Relaxed surfaces of CZr2Mg6 (P-3m1)

Miller indices refer to the conventional cell with roughly a = 3.3 Å, c = 20.3 Å. A slab's termination, or an adsorbate's site, needn't be the most stable one. Unless it was free, the lattice is the bulk crystal's, which may come from another functional.

A (0001) slab (1 C, 6 Mg and 2 Zr atoms), relaxed in RPBE:
9
Lattice="3.3291 0 0 -1.6646 2.8831 0 0 0 33.1076" pbc="T T F"
Mg 0 1.922 7.414
Mg 1.665 0.961 10.006
Mg 0 1.922 12.607
Zr 1.665 0.961 15.296
C 0 0 16.554
Zr 0 1.922 17.811
Mg 1.665 0.961 20.501
Mg 0 1.922 23.101
Mg 1.665 0.961 25.694

A (0001) slab with H added as an adsorbate (4 C, 1 H, 24 Mg and 8 Zr atoms), relaxed in RPBE with the first 20 atoms held:
37
Lattice="6.6582 0 0 -3.3291 5.7662 0 0 0 33.1076" pbc="T T F"
Mg 0 1.922 6.164
Mg 3.329 1.922 6.164
Mg -1.665 4.805 6.164
Mg 1.665 4.805 6.164
Mg 1.665 0.961 8.756
Mg 4.994 0.961 8.756
Mg 0 3.844 8.756
Mg 3.329 3.844 8.756
Mg 0 1.922 11.357
Mg 3.329 1.922 11.357
Mg -1.665 4.805 11.357
Mg 1.665 4.805 11.357
Zr 1.665 0.961 14.046
Zr 4.994 0.961 14.046
Zr 0 3.844 14.046
Zr 3.329 3.844 14.046
C 0 0 15.304
C 3.329 0 15.304
C -1.665 2.883 15.304
C 1.665 2.883 15.304
Zr 0 1.922 16.552
Zr 3.329 1.922 16.56
Zr -1.664 4.805 16.56
Zr 1.664 4.805 16.56
Mg 1.667 0.96 19.235
Mg 4.992 0.96 19.235
Mg 0 3.847 19.235
Mg 3.329 3.844 19.263
Mg 0 1.922 21.782
Mg 3.329 1.921 21.851
Mg -1.664 4.806 21.851
Mg 1.664 4.806 21.851
Mg 1.686 0.949 24.436
Mg 4.973 0.949 24.436
Mg 3.329 3.844 24.411
Mg 0 3.869 24.436
H 0 1.922 25.102

A (0001) slab with H added as an adsorbate (4 C, 1 H, 24 Mg and 8 Zr atoms), relaxed in RPBE with the first 20 atoms held:
37
Lattice="6.6582 0 0 -3.3291 5.7662 0 0 0 33.1076" pbc="T T F"
Mg 0 1.922 6.164
Mg 3.329 1.922 6.164
Mg -1.665 4.805 6.164
Mg 1.665 4.805 6.164
Mg 1.665 0.961 8.756
Mg 4.994 0.961 8.756
Mg 0 3.844 8.756
Mg 3.329 3.844 8.756
Mg 0 1.922 11.357
Mg 3.329 1.922 11.357
Mg -1.665 4.805 11.357
Mg 1.665 4.805 11.357
Zr 1.665 0.961 14.046
Zr 4.994 0.961 14.046
Zr 0 3.844 14.046
Zr 3.329 3.844 14.046
C 0 0 15.304
C 3.329 0 15.304
C -1.665 2.883 15.304
C 1.665 2.883 15.304
Zr -0.002 1.921 16.559
Zr 3.331 1.921 16.559
Zr -1.665 4.805 16.559
Zr 1.665 4.808 16.559
Mg 1.665 0.973 19.233
Mg 0.011 3.838 19.233
Mg 3.318 3.838 19.233
Mg 4.994 0.961 19.26
Mg 0.022 1.935 21.819
Mg 3.307 1.935 21.819
Mg -1.665 4.805 21.831
Mg 1.665 4.779 21.819
Mg 4.994 0.961 24.311
Mg 1.665 1.003 24.432
Mg 0.036 3.823 24.432
Mg 3.293 3.823 24.432
H 1.665 2.883 25.265

A (0001) slab with N added as an adsorbate (4 C, 24 Mg, 1 N and 8 Zr atoms), relaxed in RPBE with the first 20 atoms held:
37
Lattice="6.6582 0 0 -3.3291 5.7662 0 0 0 33.1076" pbc="T T F"
Mg 0 1.922 6.164
Mg 3.329 1.922 6.164
Mg -1.665 4.805 6.164
Mg 1.665 4.805 6.164
Mg 1.665 0.961 8.756
Mg 4.994 0.961 8.756
Mg 0 3.844 8.756
Mg 3.329 3.844 8.756
Mg 0 1.922 11.357
Mg 3.329 1.922 11.357
Mg -1.665 4.805 11.357
Mg 1.665 4.805 11.357
Zr 1.665 0.961 14.046
Zr 4.994 0.961 14.046
Zr 0 3.844 14.046
Zr 3.329 3.844 14.046
C 0 0 15.304
C 3.329 0 15.304
C -1.665 2.883 15.304
C 1.665 2.883 15.304
Zr 0 1.922 16.546
Zr 3.329 1.923 16.565
Zr -1.666 4.804 16.565
Zr 1.666 4.804 16.565
Mg 1.648 0.971 19.236
Mg 5.01 0.971 19.236
Mg 0 3.825 19.236
Mg 3.329 3.844 19.217
Mg 3.329 1.907 21.724
Mg -1.652 4.813 21.724
Mg 1.652 4.813 21.724
Mg 0 1.922 22.009
N 0 1.922 24.099
Mg 3.329 3.844 24.239
Mg 1.72 0.929 24.42
Mg 4.938 0.929 24.42
Mg 0 3.908 24.42
